Relaxed point defects in Ta3Rb3W13S32 (P-6)

Each is one defect in a periodic cell, named by the atoms that it adds and removes. Nearby atoms may have rearranged, and its site needn't be the most stable one. Unless it was free, the lattice is the bulk crystal's, which may come from another functional.

One interstitial W atom (Rb6S64Ta6W27, charge -2, atomic moments summing to 2.9 μB), loosely relaxed in r2SCAN+rVV10:
103
Lattice="6.4052 -11.0941 0 -6.4052 -11.0941 0 0 0 -17.0843" pbc="T T T"
W -1.653 -13.898 -17.075
W -0.003 -11.115 -17.073
S -1.673 -17.515 -15.567
S -0.031 -9.221 -15.589
S 3.051 -9.239 -15.597
S -1.64 -6.467 -15.567
S 1.542 -6.519 -15.63
S -0.045 -20.335 -15.541
S 1.541 -17.559 -15.536
S -3.265 -14.804 -15.529
S -0.059 -14.806 -15.523
S 3.103 -14.83 -15.534
S -4.893 -12.037 -15.521
S -1.612 -12.043 -15.523
S 1.543 -12.044 -15.509
S 4.729 -11.967 -15.523
S -3.237 -9.179 -15.541
S -0.013 -3.749 -15.547
Rb -3.115 -11.043 -12.865
Rb 4.616 -8.232 -12.897
Rb -1.634 -2.869 -12.874
S 0.068 -20.332 -10.117
S -1.572 -17.502 -10.103
S 1.635 -17.546 -10.109
S -3.164 -14.779 -10.104
S 0.034 -14.775 -10.111
S 3.193 -14.805 -10.099
S -4.795 -12.032 -10.11
S -1.517 -12.023 -10.099
S 1.634 -12.004 -10.099
S 4.826 -11.969 -10.109
S -3.147 -9.181 -10.102
S 0.037 -9.223 -10.096
S 3.183 -9.245 -10.097
S -1.555 -6.457 -10.093
S 1.634 -6.471 -10.094
S 0.071 -3.72 -10.101
W 0.056 -16.604 -8.554
W -6.369 -11.079 -8.552
W -4.763 -8.278 -8.553
Ta -1.573 -19.396 -8.547
W -3.191 -16.61 -8.544
W -4.749 -13.868 -8.544
W -1.558 -13.879 -8.548
W 1.606 -13.846 -8.548
Ta -3.162 -11.077 -8.546
W 0.062 -11.06 -8.538
W 3.215 -11.084 -8.54
W -1.537 -8.293 -8.535
W 1.614 -8.299 -8.526
W -3.173 -5.557 -8.547
W 0.044 -5.556 -8.536
Ta -1.568 -2.764 -8.545
S 0.077 -20.337 -6.995
S -1.566 -17.496 -6.997
S 1.63 -17.548 -6.993
S -3.162 -14.774 -6.985
S 0.034 -14.78 -6.988
S 3.19 -14.805 -6.993
S -4.797 -12.028 -6.984
S -1.522 -12.03 -6.991
S 1.637 -12.011 -6.981
S 4.834 -11.968 -6.983
S -3.159 -9.184 -6.986
S 0.038 -9.225 -6.962
S 3.197 -9.244 -6.97
S -1.56 -6.453 -6.981
S 1.638 -6.465 -6.968
S 0.071 -3.712 -6.981
Rb -1.474 -19.289 -4.272
Rb 4.746 -13.945 -4.23
Rb -3.023 -11.043 -4.227
W 1.449 -8.259 -2.923
S -0.162 -9.35 -1.752
S 1.564 -6.265 -1.833
S 3.132 -9.294 -1.717
S -0.016 -20.353 -1.567
S 1.537 -17.561 -1.573
S -1.652 -17.497 -1.59
S -3.243 -14.751 -1.577
S -0.059 -14.789 -1.562
S 3.098 -14.813 -1.561
S -4.885 -12.032 -1.566
S 1.538 -12.042 -1.582
S 4.725 -11.977 -1.56
S -3.262 -9.195 -1.563
S -1.662 -6.462 -1.605
S -0.028 -3.694 -1.569
S -1.605 -12.058 -1.535
W 1.504 -8.318 -0.117
W 1.542 -19.383 -0.005
W 3.136 -16.664 -0.019
W -0.035 -16.619 -0.014
W 1.514 -13.867 -0.001
Ta 4.741 -13.865 0.001
Ta -3.25 -11.086 0.001
W 3.077 -11.127 0.001
W 6.344 -11.086 -0.005
W -1.631 -8.289 -0.029
Ta 4.72 -8.297 -0.041
W -0.06 -5.563 -0.047
W 3.133 -5.507 -0.045
W 1.568 -2.779 -0.01

One interstitial W atom (Rb6S64Ta6W27, charge -4), loosely relaxed in r2SCAN+rVV10:
103
Lattice="6.4052 -11.0941 0 -6.4052 -11.0941 0 0 0 -17.0843" pbc="T T T"
Ta -3.134 -11.119 -17.076
S -1.454 -17.481 -15.651
S 1.639 -17.61 -15.575
S 3.183 -14.869 -15.563
S 0.033 -14.844 -15.588
S 0.097 -20.393 -15.53
S -3.157 -14.803 -15.535
S -4.779 -12.076 -15.523
S -1.477 -12.068 -15.531
S 1.668 -12.048 -15.541
S 4.85 -12.022 -15.535
S 0.082 -9.26 -15.546
S 3.254 -9.26 -15.546
S -3.112 -9.217 -15.521
S -1.52 -6.502 -15.536
S 1.698 -6.493 -15.546
S 0.079 -3.756 -15.534
Rb -1.567 -19.226 -12.883
Rb 4.693 -14.008 -12.866
Rb -3.097 -11.067 -12.856
S 1.505 -17.503 -10.167
S 4.714 -11.962 -10.153
S 0.016 -20.326 -10.082
S -1.648 -17.49 -10.086
S -3.253 -14.76 -10.103
S -0.063 -14.771 -10.093
S 3.094 -14.808 -10.078
S -4.889 -12.018 -10.115
S -1.622 -12.007 -10.091
S 1.539 -12.001 -10.103
S -3.259 -9.153 -10.101
S -0.072 -9.203 -10.109
S 3.111 -9.225 -10.115
S -1.671 -6.415 -10.09
S 1.552 -6.441 -10.097
S -0.027 -3.691 -10.106
W 3.129 -11.076 -8.553
W 6.304 -11.126 -8.553
W 1.521 -8.285 -8.552
W 1.573 -19.248 -8.532
W 3.055 -16.678 -8.528
W -0.02 -16.608 -8.521
W -1.658 -13.862 -8.538
W 1.505 -13.834 -8.535
Ta 4.75 -13.817 -8.546
Ta -3.274 -11.053 -8.545
W -0.036 -11.046 -8.546
W -1.646 -8.266 -8.544
Ta 4.754 -8.294 -8.541
W -0.042 -5.519 -8.545
W 3.141 -5.497 -8.537
W 1.557 -2.762 -8.547
S 0.012 -20.34 -7.006
S -1.655 -17.499 -6.968
S -3.259 -14.756 -6.975
S -0.064 -14.762 -6.961
S 3.097 -14.797 -6.991
S -4.894 -12.018 -6.983
S -1.621 -11.999 -6.995
S 1.542 -11.987 -6.987
S -3.25 -9.159 -6.979
S -0.067 -9.203 -6.988
S 3.097 -9.233 -6.995
S -1.658 -6.424 -6.984
S 1.548 -6.449 -6.993
S -0.025 -3.69 -6.986
S 1.5 -17.5 -6.872
S 4.714 -11.955 -6.946
Rb 4.756 -8.472 -4.294
Rb 4.7 -14.024 -4.242
Rb -3.124 -11.064 -4.247
W 0.232 -16.596 -2.869
S 1.788 -17.707 -1.791
S -1.561 -17.565 -1.767
S 0.017 -14.674 -1.782
S 0.119 -20.403 -1.609
S 3.182 -14.874 -1.571
S -3.157 -14.796 -1.606
S -4.769 -12.07 -1.57
S -1.509 -12.052 -1.56
S 1.673 -12.029 -1.581
S 4.853 -12.02 -1.578
S 0.074 -9.261 -1.562
S 3.239 -9.285 -1.574
S -3.114 -9.249 -1.565
S -1.507 -6.503 -1.576
S 1.68 -6.487 -1.572
S 0.081 -3.758 -1.574
W 0.209 -16.601 -0.102
Ta -1.48 -19.443 -0.035
W -3.151 -16.585 -0.026
W -4.74 -13.904 -0.015
W -1.591 -13.927 -0.015
W 1.597 -13.871 -0.034
W -6.344 -11.131 -0.014
W 0.105 -11.107 -0.013
W 3.25 -11.115 -0.011
W -4.75 -8.368 -0.015
W -1.506 -8.324 -0.009
W 1.673 -8.325 -0.018
W -3.143 -5.648 -0.027
W 0.077 -5.596 -0.007
Ta -1.564 -2.819 -0.017

One interstitial W atom (Rb6S64Ta6W27, charge +1, atomic moments summing to 4 μB), loosely relaxed in r2SCAN+rVV10:
103
Lattice="6.4052 -11.0941 0 -6.4052 -11.0941 0 0 0 -17.0843" pbc="T T T"
W 3.154 -16.698 -17.077
W -0.013 -16.649 -17.081
W 1.529 -13.89 -17.078
W 1.55 -8.347 -17.081
W -0.041 -5.598 -17.076
S -0.001 -20.392 -15.544
S -1.638 -17.55 -15.537
S 1.556 -17.607 -15.529
S -3.241 -14.82 -15.533
S -0.043 -14.824 -15.518
S 3.117 -14.849 -15.525
S -4.876 -12.072 -15.54
S -1.599 -12.077 -15.54
S 1.563 -12.05 -15.532
S 4.76 -12.009 -15.542
S -0.046 -9.278 -15.536
S 3.124 -9.299 -15.533
S -3.24 -9.232 -15.542
S -1.639 -6.506 -15.526
S 1.565 -6.51 -15.529
S 0.003 -3.755 -15.532
Rb -3.129 -11.108 -12.826
Rb 4.767 -8.27 -12.829
Rb -1.631 -2.844 -12.826
S 1.646 -17.563 -10.091
S -1.553 -17.517 -10.085
S -3.162 -14.779 -10.082
S 0.046 -14.784 -10.094
S 3.215 -14.802 -10.078
S -1.518 -12.034 -10.082
S 1.657 -12.011 -10.082
S 3.207 -9.265 -10.078
S -3.151 -9.193 -10.083
S 0.043 -9.236 -10.087
S -1.55 -6.463 -10.093
S 1.648 -6.469 -10.089
S 0.085 -3.71 -10.076
S 0.083 -20.375 -10.028
S -4.812 -12.024 -10.016
S 4.872 -11.961 -10.012
Ta -1.575 -19.402 -8.515
W -3.168 -16.617 -8.535
W 0.072 -16.614 -8.535
W -4.739 -13.888 -8.498
W -1.549 -13.89 -8.531
W 1.618 -13.849 -8.53
Ta -3.141 -11.069 -8.512
W 0.069 -11.082 -8.531
W 3.216 -11.087 -8.5
W -4.741 -8.278 -8.514
W -1.538 -8.294 -8.532
W 1.63 -8.307 -8.533
W -3.16 -5.564 -8.538
W 0.044 -5.558 -8.535
Ta -1.545 -2.785 -8.502
W -6.352 -11.081 -8.417
S -1.545 -17.5 -6.98
S 1.652 -17.536 -6.972
S -3.134 -14.806 -6.964
S 0.046 -14.789 -6.974
S 3.187 -14.826 -6.984
S -1.504 -12.049 -6.978
S 1.626 -12.023 -6.962
S -3.143 -9.178 -6.959
S 0.047 -9.23 -6.984
S 3.195 -9.25 -6.952
S -1.552 -6.46 -6.979
S 1.639 -6.464 -6.993
S 0.07 -20.241 -6.885
S -4.678 -12.074 -6.861
S 4.768 -12.026 -6.858
S 0.088 -3.744 -6.948
W -6.335 -11.106 -5.426
Rb -1.673 -10.283 -4.238
Rb 3.309 -7.352 -4.239
Rb -1.71 -3.197 -4.212
S -0.015 -20.384 -1.598
S 1.559 -17.588 -1.558
S -3.233 -14.828 -1.562
S -0.038 -14.826 -1.559
S -4.865 -12.07 -1.595
S -1.603 -12.092 -1.558
S 1.556 -12.063 -1.565
S 4.756 -12.026 -1.586
S 3.124 -9.298 -1.569
S -3.243 -9.232 -1.569
S -1.641 -6.494 -1.553
S 0.002 -3.767 -1.554
S -1.621 -17.544 -1.546
S 3.103 -14.856 -1.537
S -0.033 -9.269 -1.546
S 1.553 -6.503 -1.539
W 1.559 -19.425 -0.021
W -1.633 -13.93 -0.002
Ta 4.761 -13.904 -0.006
Ta -3.242 -11.127 -0.017
W -0.017 -11.125 -0.006
W 3.141 -11.136 -0.016
W 6.368 -11.126 -0.031
Ta 4.766 -8.354 -0.015
W -1.629 -8.334 -0.005
W 3.151 -5.559 0.001
W 1.584 -2.813 -0.015

One interstitial W atom (Rb6S64Ta6W27, charge -1, atomic moments summing to 3.8 μB), loosely relaxed in r2SCAN+rVV10:
103
Lattice="6.4052 -11.0941 0 -6.4052 -11.0941 0 0 0 -17.0843" pbc="T T T"
Ta 4.74 -13.864 -17.076
W 0.002 -11.098 -17.077
W 3.098 -11.119 -17.082
S -1.672 -17.518 -15.569
S -0.044 -9.224 -15.579
S 3.071 -9.241 -15.585
S 1.542 -6.494 -15.59
S -0.037 -20.338 -15.541
S 1.531 -17.557 -15.535
S -3.256 -14.798 -15.539
S -0.063 -14.797 -15.532
S 3.093 -14.82 -15.53
S -4.884 -12.035 -15.527
S -1.607 -12.041 -15.538
S 1.543 -12.035 -15.515
S 4.736 -11.968 -15.518
S -3.249 -9.188 -15.535
S -1.662 -6.463 -15.531
S -0.013 -3.727 -15.529
Rb 4.663 -8.231 -12.862
Rb -3.104 -11.06 -12.842
Rb -1.654 -2.866 -12.843
S 0.067 -20.336 -10.124
S -1.573 -17.501 -10.108
S 1.632 -17.546 -10.115
S -3.168 -14.778 -10.11
S 0.031 -14.775 -10.116
S 3.188 -14.805 -10.103
S -4.799 -12.034 -10.117
S -1.52 -12.026 -10.105
S 1.632 -12.006 -10.104
S 4.822 -11.968 -10.114
S -3.152 -9.183 -10.111
S 0.033 -9.226 -10.099
S 3.181 -9.246 -10.103
S -1.561 -6.456 -10.102
S 1.631 -6.469 -10.1
S 0.067 -3.719 -10.108
Ta -1.574 -19.398 -8.554
W -3.191 -16.61 -8.552
W 0.053 -16.604 -8.559
W -4.753 -13.869 -8.551
W -1.562 -13.88 -8.554
W 1.603 -13.845 -8.552
W -6.372 -11.08 -8.559
Ta -3.165 -11.078 -8.553
W -4.765 -8.28 -8.561
W -3.176 -5.557 -8.553
Ta -1.571 -2.764 -8.55
W 0.058 -11.068 -8.546
W 3.212 -11.084 -8.546
W -1.546 -8.291 -8.546
W 1.614 -8.298 -8.536
W 0.037 -5.555 -8.546
S 0.077 -20.34 -7.003
S 1.627 -17.55 -7
S -1.568 -17.496 -7.006
S -3.166 -14.777 -6.994
S 0.03 -14.78 -6.994
S 3.186 -14.806 -7
S -4.8 -12.03 -6.991
S -1.525 -12.031 -6.998
S 1.633 -12.011 -6.989
S 4.831 -11.967 -6.989
S -3.162 -9.183 -6.996
S 0.03 -9.228 -6.981
S 3.195 -9.244 -6.98
S -1.565 -6.454 -6.991
S 1.634 -6.462 -6.985
S 0.068 -3.714 -6.989
Rb -1.425 -19.285 -4.305
Rb 4.741 -13.951 -4.256
Rb -3.037 -11.041 -4.258
W 1.506 -8.29 -2.998
S -0.113 -9.263 -1.699
S 3.159 -9.32 -1.708
S 1.503 -6.372 -1.682
S -0.004 -20.357 -1.572
S 1.538 -17.558 -1.569
S -1.661 -17.501 -1.585
S -3.254 -14.764 -1.579
S -0.059 -14.786 -1.57
S 3.099 -14.812 -1.554
S -4.884 -12.035 -1.567
S 1.546 -12.03 -1.58
S 4.733 -11.986 -1.557
S -3.254 -9.186 -1.563
S -1.664 -6.456 -1.579
S -0.033 -3.708 -1.555
S -1.595 -12.041 -1.548
W 1.513 -8.305 -0.07
W 1.545 -19.382 -0.005
W 3.134 -16.661 -0.007
W -0.04 -16.616 -0.018
W -1.653 -13.894 -0.005
W 1.512 -13.859 -0.004
Ta -3.246 -11.082 -0.005
W 6.347 -11.089 -0.005
W -1.645 -8.276 -0.014
Ta 4.735 -8.313 -0.044
W -0.083 -5.559 -0.009
W 3.125 -5.515 -0.034
W 1.568 -2.78 -0.007

One interstitial S atom (Rb6S65Ta6W26, charge +2), loosely relaxed in r2SCAN+rVV10:
103
Lattice="6.4052 -11.0941 0 -6.4052 -11.0941 0 0 0 -17.0843" pbc="T T T"
Ta -3.244 -11.1 -17.075
W -0.001 -5.572 -17.06
W 1.72 -8.27 -16.988
W -1.743 -8.23 -17.001
W 0.053 -11.09 -16.821
S 0.018 -20.323 -15.643
S -1.576 -17.505 -15.631
S 1.554 -17.543 -15.627
S -3.203 -14.801 -15.557
S -0.001 -14.826 -15.567
S 3.157 -14.826 -15.571
S 4.844 -11.995 -15.557
S 3.413 -9.255 -15.56
S -3.455 -9.172 -15.552
S -1.627 -12.158 -15.466
S 1.711 -12.143 -15.465
S -4.878 -12.048 -15.549
S -1.669 -6.371 -15.513
S 1.655 -6.402 -15.508
S 0.035 -3.712 -15.542
S -1.013 -9.359 -15.03
S 0.968 -9.393 -14.996
Rb -1.542 -19.231 -12.787
Rb -3.19 -11.118 -12.764
Rb -1.661 -2.885 -12.794
S 0.045 -20.353 -10.11
S 1.597 -17.565 -10.108
S -1.6 -17.504 -10.095
S -3.196 -14.788 -10.111
S 0.003 -14.794 -10.116
S 3.156 -14.823 -10.1
S -4.836 -12.05 -10.105
S -1.553 -12.046 -10.106
S 1.604 -12.027 -10.119
S 4.799 -11.98 -10.115
S 3.159 -9.257 -10.12
S -3.189 -9.195 -10.107
S -0.008 -9.243 -10.115
S -1.596 -6.465 -10.109
S 1.607 -6.477 -10.112
S 0.04 -3.734 -10.106
Ta -1.599 -19.41 -8.557
W 1.61 -19.39 -8.55
W 0.026 -16.615 -8.552
W -4.784 -13.886 -8.551
W -1.588 -13.896 -8.556
W 1.573 -13.86 -8.557
Ta -3.199 -11.091 -8.553
W 0.032 -11.088 -8.562
W 3.178 -11.099 -8.563
W -1.58 -8.297 -8.556
W 1.577 -8.316 -8.564
W -3.211 -5.574 -8.553
W 0.013 -5.575 -8.556
W 3.184 -5.52 -8.554
Ta -1.6 -2.77 -8.554
W -6.402 -11.094 -8.549
S 0.04 -20.349 -6.993
S 1.599 -17.563 -6.994
S -1.6 -17.509 -7.008
S -3.193 -14.789 -6.996
S 0.003 -14.791 -6.994
S 3.155 -14.82 -7.008
S -4.83 -12.047 -6.989
S -1.545 -12.047 -7.013
S 1.604 -12.023 -7.003
S 4.791 -11.978 -6.995
S 3.151 -9.263 -7.012
S -3.186 -9.197 -6.997
S -0.004 -9.245 -7.007
S -1.593 -6.466 -7.001
S 1.606 -6.484 -7.003
S 0.04 -3.738 -7.004
Rb -3.015 -11.113 -4.307
Rb 4.687 -8.244 -4.347
Rb -1.61 -2.899 -4.332
S 0.036 -20.37 -1.697
S -1.624 -17.459 -1.664
S 1.601 -17.517 -1.669
S -3.201 -14.76 -1.599
S 3.15 -14.783 -1.602
S -0.008 -14.732 -1.619
S -4.814 -12.055 -1.6
S 4.78 -11.994 -1.61
S 3.127 -9.272 -1.586
S -3.178 -9.207 -1.576
S -1.583 -6.473 -1.554
S 0.041 -3.761 -1.568
S 1.531 -11.952 -1.464
S 1.578 -6.501 -1.54
S -1.489 -11.962 -1.441
S -0.011 -9.23 -1.254
Ta -1.567 -19.377 -0.138
W 1.555 -19.36 -0.124
W -3.215 -16.603 -0.052
W 0.013 -16.594 -0.102
W 3.176 -16.636 -0.061
W 6.402 -11.091 -0.075
W -4.785 -13.882 -0.027
W -1.599 -13.901 -0.014
W 1.576 -13.866 -0.02
W 3.223 -11.108 -0.002
Ta -1.601 -2.78 -0.037

One interstitial S atom (Rb6S65Ta6W26, charge -2), relaxed in r2SCAN+rVV10:
103
Lattice="6.4052 -11.0941 0 -6.4052 -11.0941 0 0 0 -17.0843" pbc="T T T"
Ta -1.584 -19.42 -17.015
W -3.202 -16.632 -17.003
W 0.038 -16.626 -17.017
W -4.762 -13.886 -17.02
W -1.574 -13.902 -17.018
W 1.592 -13.868 -17.018
W -6.387 -11.101 -17.027
Ta -3.182 -11.102 -17.017
W 0.041 -11.094 -17.004
W 3.2 -11.114 -17.019
W -4.786 -8.302 -17.02
W -1.563 -8.314 -17.012
W 1.598 -8.317 -17.011
W -3.188 -5.576 -17.004
W 0.02 -5.577 -17.012
Ta -1.585 -2.783 -17.016
S 0.059 -20.363 -15.457
S 1.613 -17.571 -15.458
S -1.579 -17.519 -15.462
S -3.178 -14.795 -15.456
S 0.019 -14.799 -15.458
S 3.171 -14.825 -15.463
S -4.819 -12.053 -15.457
S -1.538 -12.056 -15.463
S 1.621 -12.035 -15.457
S 4.816 -11.986 -15.457
S 3.172 -9.273 -15.458
S -3.178 -9.203 -15.46
S 0.014 -9.249 -15.45
S -1.577 -6.479 -15.451
S 1.616 -6.485 -15.451
S 0.06 -3.737 -15.46
Rb -3.103 -11.084 -12.815
Rb 4.768 -8.267 -12.815
Rb -1.612 -2.861 -12.815
S 0.058 -20.362 -10.173
S 1.611 -17.571 -10.173
S -1.58 -17.519 -10.169
S -3.18 -14.794 -10.175
S 0.017 -14.799 -10.173
S 3.17 -14.824 -10.169
S -4.82 -12.052 -10.174
S -1.539 -12.055 -10.168
S 1.62 -12.034 -10.174
S 4.815 -11.985 -10.174
S 3.171 -9.272 -10.172
S -3.179 -9.202 -10.171
S 0.013 -9.248 -10.181
S -1.578 -6.478 -10.181
S 1.615 -6.485 -10.181
S 0.059 -3.736 -10.172
Ta -1.585 -19.419 -8.615
W -3.204 -16.631 -8.628
W 0.037 -16.625 -8.614
W -4.764 -13.884 -8.611
W -1.576 -13.901 -8.614
W 1.59 -13.867 -8.613
W -6.388 -11.1 -8.604
Ta -3.183 -11.101 -8.614
W 0.04 -11.092 -8.627
W 3.199 -11.113 -8.612
W -4.787 -8.301 -8.611
W -1.564 -8.313 -8.62
W 1.596 -8.317 -8.62
W -3.189 -5.575 -8.627
W 0.019 -5.576 -8.62
Ta -1.586 -2.782 -8.615
S 1.62 -17.566 -7.058
S -1.585 -17.527 -7.062
S -3.182 -14.805 -7.057
S 0.016 -14.799 -7.052
S 3.181 -14.82 -7.058
S -1.546 -12.049 -7.059
S 1.614 -12.028 -7.057
S 3.181 -9.271 -7.059
S -3.182 -9.211 -7.057
S 0.022 -9.241 -7.068
S -1.577 -6.489 -7.069
S 1.606 -6.48 -7.069
S 0.052 -3.728 -7.058
S 0.043 -20.352 -7.044
S -4.806 -12.046 -7.044
S 4.813 -12.001 -7.045
Rb -1.575 -10.117 -4.274
S 0.024 -7.411 -4.282
Rb 3.17 -7.445 -4.273
Rb -1.53 -4.677 -4.273
S 0.044 -20.353 -1.502
S 1.621 -17.567 -1.488
S -1.583 -17.529 -1.485
S -3.18 -14.805 -1.49
S 0.018 -14.801 -1.495
S 3.182 -14.821 -1.489
S -1.545 -12.05 -1.488
S -4.805 -12.047 -1.503
S 1.615 -12.029 -1.491
S 4.814 -12.002 -1.502
S 3.183 -9.272 -1.487
S -3.181 -9.212 -1.489
S 0.023 -9.243 -1.479
S -1.576 -6.49 -1.478
S 1.608 -6.481 -1.478
S 0.054 -3.729 -1.489

One interstitial S atom (Rb6S65Ta6W26, charge -1, atomic moments summing to 0.6 μB), relaxed in r2SCAN+rVV10:
103
Lattice="6.4052 -11.0941 0 -6.4052 -11.0941 0 0 0 -17.0843" pbc="T T T"
Ta -1.582 -19.422 -17.024
W -3.196 -16.63 -17.015
W 0.041 -16.625 -17.027
W -4.764 -13.885 -17.028
W -1.574 -13.904 -17.027
W 1.59 -13.867 -17.027
W -6.386 -11.1 -17.035
Ta -3.185 -11.103 -17.024
W 0.04 -11.1 -17.015
W 3.201 -11.113 -17.028
W -4.786 -8.304 -17.028
W -1.569 -8.315 -17.01
W 1.602 -8.322 -17.01
W -3.193 -5.572 -17.015
W 0.022 -5.571 -17.01
Ta -1.583 -2.78 -17.024
S 0.059 -20.364 -15.465
S 1.613 -17.572 -15.467
S -1.577 -17.52 -15.472
S -3.178 -14.796 -15.466
S 0.019 -14.801 -15.466
S 3.171 -14.822 -15.472
S -4.821 -12.054 -15.465
S -1.538 -12.059 -15.472
S 1.622 -12.035 -15.466
S 4.816 -11.984 -15.465
S 0.013 -9.255 -15.457
S 3.176 -9.276 -15.464
S -3.182 -9.205 -15.465
S -1.582 -6.475 -15.457
S 1.623 -6.483 -15.458
S 0.06 -3.733 -15.465
Rb -1.633 -19.355 -12.815
Rb -3.104 -11.092 -12.815
Rb -1.618 -2.858 -12.815
S 0.058 -20.363 -10.166
S 1.611 -17.571 -10.164
S -1.578 -17.519 -10.159
S -3.179 -14.795 -10.165
S 0.017 -14.8 -10.165
S 3.169 -14.822 -10.16
S -4.822 -12.053 -10.166
S -1.54 -12.058 -10.159
S 1.62 -12.034 -10.165
S 4.815 -11.984 -10.166
S 0.012 -9.255 -10.175
S 3.175 -9.275 -10.167
S -3.183 -9.204 -10.166
S -1.583 -6.474 -10.174
S 1.622 -6.482 -10.174
S 0.059 -3.732 -10.167
Ta -1.583 -19.421 -8.608
W -3.197 -16.63 -8.616
W 0.039 -16.624 -8.605
W -4.765 -13.884 -8.603
W -1.576 -13.903 -8.604
W 1.589 -13.866 -8.604
W -6.388 -11.1 -8.596
Ta -3.186 -11.102 -8.607
W 0.039 -11.099 -8.616
W 3.2 -11.112 -8.603
W -4.788 -8.303 -8.603
W -1.57 -8.315 -8.622
W 1.601 -8.321 -8.622
W -3.194 -5.572 -8.616
W 0.02 -5.571 -8.621
Ta -1.585 -2.78 -8.607
S 1.618 -17.568 -7.05
S -1.578 -17.529 -7.055
S 3.178 -14.816 -7.053
S -1.549 -12.053 -7.053
S 3.18 -9.27 -7.053
S -3.181 -9.211 -7.053
S 0.018 -9.247 -7.077
S -1.58 -6.483 -7.077
S 1.613 -6.481 -7.077
S 0.052 -3.73 -7.052
S 0.044 -20.353 -7.036
S -3.182 -14.803 -7.049
S 0.017 -14.8 -7.042
S -4.807 -12.046 -7.035
S 1.615 -12.028 -7.049
S 4.813 -12 -7.036
Rb -1.619 -10.196 -4.274
S 0.024 -7.409 -4.279
Rb 3.261 -7.43 -4.273
Rb -1.581 -4.598 -4.273
S 0.045 -20.354 -1.511
S 1.62 -17.569 -1.497
S -1.577 -17.53 -1.492
S -3.18 -14.804 -1.498
S 0.018 -14.801 -1.505
S 3.18 -14.817 -1.494
S -1.548 -12.054 -1.493
S -4.806 -12.047 -1.512
S 1.616 -12.029 -1.498
S 4.815 -12.001 -1.511
S 3.181 -9.271 -1.494
S -3.18 -9.212 -1.494
S 0.019 -9.248 -1.47
S -1.579 -6.483 -1.47
S 1.615 -6.481 -1.469
S 0.054 -3.731 -1.495

Rb in place of one Ta atom (Rb7S64Ta5W26, charge -2), relaxed in r2SCAN+rVV10:
102
Lattice="6.4052 -11.0941 0 -6.4052 -11.0941 0 0 0 -17.0843" pbc="T T T"
Rb -3.209 -11.093 -17.056
S 0.063 -20.366 -15.556
S -3.204 -14.756 -15.559
S -0.052 -9.262 -15.564
S -1.616 -17.514 -15.537
S 1.577 -17.476 -15.514
S 0.066 -14.853 -15.508
S 3.163 -14.814 -15.511
S 1.679 -12.055 -15.514
S 4.706 -11.998 -15.513
S 3.142 -9.25 -15.53
S 1.605 -6.487 -15.533
S -1.586 -6.383 -15.514
S -0.024 -3.802 -15.517
S -5.16 -12.236 -15.419
S -1.249 -12.232 -15.442
S -3.202 -8.836 -15.429
Rb -3.102 -11.081 -13.067
Rb -1.627 -19.356 -12.918
Rb -1.564 -2.818 -12.893
S 0.039 -20.35 -10.105
S 1.6 -17.562 -10.099
S -1.6 -17.518 -10.099
S -3.196 -14.791 -10.1
S 0 -14.791 -10.103
S 3.163 -14.815 -10.101
S -4.828 -12.043 -10.11
S -1.562 -12.04 -10.104
S 1.599 -12.023 -10.1
S 4.796 -11.98 -10.104
S 3.158 -9.259 -10.105
S -3.191 -9.204 -10.108
S -0.005 -9.244 -10.097
S -1.597 -6.47 -10.098
S 1.602 -6.477 -10.097
S 0.038 -3.73 -10.102
W 1.611 -19.392 -8.544
W 0.02 -16.62 -8.544
W -4.783 -13.879 -8.544
W -1.593 -13.888 -8.544
W 1.578 -13.86 -8.544
W -6.401 -11.093 -8.544
Ta -3.198 -11.092 -8.544
W 0.019 -11.088 -8.544
W 3.18 -11.098 -8.544
W -1.587 -8.308 -8.544
W 1.583 -8.313 -8.544
Ta 4.802 -8.318 -8.544
W -3.206 -5.565 -8.544
W 0.004 -5.567 -8.544
W 3.188 -5.531 -8.544
Ta -1.601 -2.776 -8.544
S 0.04 -20.35 -6.983
S 1.6 -17.562 -6.989
S -1.6 -17.518 -6.989
S -3.196 -14.791 -6.988
S 0 -14.791 -6.984
S 3.163 -14.815 -6.986
S -4.828 -12.043 -6.977
S -1.563 -12.04 -6.984
S 1.599 -12.023 -6.987
S 4.796 -11.98 -6.983
S 3.158 -9.259 -6.983
S -3.192 -9.205 -6.98
S -0.005 -9.244 -6.99
S -1.597 -6.47 -6.99
S 1.602 -6.477 -6.99
S 0.038 -3.73 -6.986
Rb -1.621 -19.359 -4.171
Rb -1.564 -2.817 -4.199
Rb -3.102 -11.079 -4.017
S -5.141 -12.225 -1.652
S -1.617 -17.514 -1.555
S 1.578 -17.482 -1.577
S 0.062 -14.849 -1.584
S 3.162 -14.815 -1.585
S -1.267 -12.222 -1.63
S 1.673 -12.054 -1.579
S 4.711 -11.997 -1.581
S 3.142 -9.249 -1.563
S -3.202 -8.857 -1.641
S 1.606 -6.487 -1.56
S -1.587 -6.389 -1.578
S -0.02 -3.799 -1.576
S 0.066 -20.367 -1.53
S -3.204 -14.753 -1.527
S -0.055 -9.264 -1.523
W 1.608 -19.252 0
W 0.025 -16.615 -0.005
W 3.194 -16.615 -0.005
W -1.475 -13.965 0
W 1.613 -13.886 -0.005
Ta 4.772 -13.89 -0.005
W 0.134 -11.16 0
W 6.283 -11.167 0
W 3.174 -11.11 -0.005
W 1.556 -8.321 -0.003
Ta 4.802 -8.32 -0.003
W -1.597 -8.168 0
W -0.009 -5.57 -0.005
W 3.178 -5.517 -0.003
W 1.494 -2.861 0
